Relaxed structures: KInS2

In KInS2, one In atom in 8 was replaced by Si, Cd or Hg. All runs used one cell of 32 atoms, in which the atoms and the lattice relaxed.

Si substituting for In in KInS2 (I4/mcm), 1 in 8, relaxed in r2SCAN:
{"group": "I-4m2", "cell": {"a": 11.019, "c": 13.414}, "sites": [["In", "2a", 0, 0, 0], ["In", "2b", 0, 0, 0.5], ["In", "2d", 0, 0.5, 0.75], ["In", "4e", 0, 0, 0.2508], ["In", "4f", 0, 0.5, 0.0037], ["K", "8g", 0.247, 0.247, 0.5], ["K", "8h", 0.2476, 0.2524, 0.75], ["S", "8i", 0, 0.1685, 0.3748], ["S", "8i", 0, 0.1687, 0.8754], ["S", "8i", 0, 0.3306, 0.626], ["S", "8i", 0, 0.3453, 0.151], ["Si", "2c", 0, 0.5, 0.25]]}

Si substituting for In in KInS2 (I4/mcm), 1 in 8, relaxed in PBEsol:
{"group": "I-4m2", "cell": {"a": 10.868, "c": 13.314}, "sites": [["In", "2a", 0, 0, 0], ["In", "2b", 0, 0, 0.5], ["In", "2d", 0, 0.5, 0.75], ["In", "4e", 0, 0, 0.2509], ["In", "4f", 0, 0.5, 0.0038], ["K", "8g", 0.2474, 0.2474, 0.5], ["K", "8h", 0.2472, 0.2528, 0.75], ["S", "8i", 0, 0.1716, 0.8748], ["S", "8i", 0, 0.1716, 0.3745], ["S", "8i", 0, 0.3282, 0.6256], ["S", "8i", 0, 0.3427, 0.1505], ["Si", "2c", 0, 0.5, 0.25]]}

Si substituting for In in KInS2 (I4/mcm), 1 in 8, relaxed in r2SCAN+rVV10:
{"group": "I-4m2", "cell": {"a": 10.879, "c": 13.341}, "sites": [["In", "2a", 0, 0, 0], ["In", "2b", 0, 0, 0.5], ["In", "2d", 0, 0.5, 0.75], ["In", "4e", 0, 0, 0.2509], ["In", "4f", 0, 0.5, 0.0033], ["K", "8g", 0.2478, 0.2478, 0.5], ["K", "8h", 0.2473, 0.2527, 0.75], ["S", "8i", 0, 0.1711, 0.3747], ["S", "8i", 0, 0.1712, 0.8755], ["S", "8i", 0, 0.3281, 0.6261], ["S", "8i", 0, 0.3432, 0.1505], ["Si", "2c", 0, 0.5, 0.25]]}

Cd substituting for In in KInS2 (I4/mcm), 1 in 8, relaxed in r2SCAN:
{"group": "I-4m2", "cell": {"a": 10.993, "c": 13.539}, "sites": [["Cd", "2c", 0, 0.5, 0.25], ["In", "2a", 0, 0, 0], ["In", "2b", 0, 0, 0.5], ["In", "2d", 0, 0.5, 0.75], ["In", "4e", 0, 0, 0.2511], ["In", "4f", 0, 0.5, 0.5008], ["K", "8g", 0.2496, 0.2496, 0], ["K", "8h", 0.2457, 0.2543, 0.25], ["S", "8i", 0, 0.1665, 0.8743], ["S", "8i", 0, 0.1676, 0.3756], ["S", "8i", 0, 0.3307, 0.1197], ["S", "8i", 0, 0.3319, 0.6263]]}

Cd substituting for In in KInS2 (I4/mcm), 1 in 8, relaxed in PBEsol:
{"group": "I-4m2", "cell": {"a": 10.836, "c": 13.439}, "sites": [["Cd", "2c", 0, 0.5, 0.25], ["In", "2a", 0, 0, 0], ["In", "2b", 0, 0, 0.5], ["In", "2d", 0, 0.5, 0.75], ["In", "4e", 0, 0, 0.2511], ["In", "4f", 0, 0.5, 0.5003], ["K", "8g", 0.2495, 0.2495, 0], ["K", "8h", 0.2457, 0.2543, 0.25], ["S", "8i", 0, 0.1692, 0.8742], ["S", "8i", 0, 0.1703, 0.3757], ["S", "8i", 0, 0.3283, 0.1204], ["S", "8i", 0, 0.3293, 0.6261]]}

Cd substituting for In in KInS2 (I4/mcm), 1 in 8, relaxed in r2SCAN+rVV10:
{"group": "I-4m2", "cell": {"a": 10.852, "c": 13.46}, "sites": [["Cd", "2c", 0, 0.5, 0.25], ["In", "2a", 0, 0, 0], ["In", "2b", 0, 0, 0.5], ["In", "2d", 0, 0.5, 0.75], ["In", "4e", 0, 0, 0.2511], ["In", "4f", 0, 0.5, 0.5004], ["K", "8g", 0.2497, 0.2497, 0], ["K", "8h", 0.2459, 0.2541, 0.25], ["S", "8i", 0, 0.169, 0.8742], ["S", "8i", 0, 0.1701, 0.3757], ["S", "8i", 0, 0.328, 0.12], ["S", "8i", 0, 0.3295, 0.6261]]}

Hg substituting for In in KInS2 (I4/mcm), 1 in 8, relaxed in r2SCAN:
{"group": "I-4m2", "cell": {"a": 10.997, "c": 13.563}, "sites": [["Hg", "2c", 0, 0.5, 0.25], ["In", "2a", 0, 0, 0], ["In", "2b", 0, 0, 0.5], ["In", "2d", 0, 0.5, 0.75], ["In", "4e", 0, 0, 0.2511], ["In", "4f", 0, 0.5, 0.5032], ["K", "8g", 0.2494, 0.2494, 0.5], ["K", "8h", 0.2446, 0.2554, 0.25], ["S", "8i", 0, 0.1664, 0.8745], ["S", "8i", 0, 0.1675, 0.3756], ["S", "8i", 0, 0.3312, 0.6271], ["S", "8i", 0, 0.3314, 0.118]]}

Hg substituting for In in KInS2 (I4/mcm), 1 in 8, relaxed in PBEsol:
{"group": "I-4m2", "cell": {"a": 10.838, "c": 13.464}, "sites": [["Hg", "2c", 0, 0.5, 0.25], ["In", "2a", 0, 0, 0], ["In", "2b", 0, 0, 0.5], ["In", "2d", 0, 0.5, 0.75], ["In", "4e", 0, 0, 0.2513], ["In", "4f", 0, 0.5, 0.5029], ["K", "8g", 0.2495, 0.2495, 0.5], ["K", "8h", 0.2447, 0.2553, 0.25], ["S", "8i", 0, 0.1691, 0.8744], ["S", "8i", 0, 0.1702, 0.3758], ["S", "8i", 0, 0.3286, 0.627], ["S", "8i", 0, 0.3292, 0.1187]]}

Hg substituting for In in KInS2 (I4/mcm), 1 in 8, relaxed in r2SCAN+rVV10:
{"group": "I-4m2", "cell": {"a": 10.854, "c": 13.482}, "sites": [["Hg", "2c", 0, 0.5, 0.25], ["In", "2a", 0, 0, 0], ["In", "2b", 0, 0, 0.5], ["In", "2d", 0, 0.5, 0.75], ["In", "4e", 0, 0, 0.2512], ["In", "4f", 0, 0.5, 0.5028], ["K", "8g", 0.2493, 0.2493, 0.5], ["K", "8h", 0.2448, 0.2552, 0.25], ["S", "8i", 0, 0.1689, 0.8744], ["S", "8i", 0, 0.1701, 0.3757], ["S", "8i", 0, 0.3287, 0.1183], ["S", "8i", 0, 0.3288, 0.627]]}
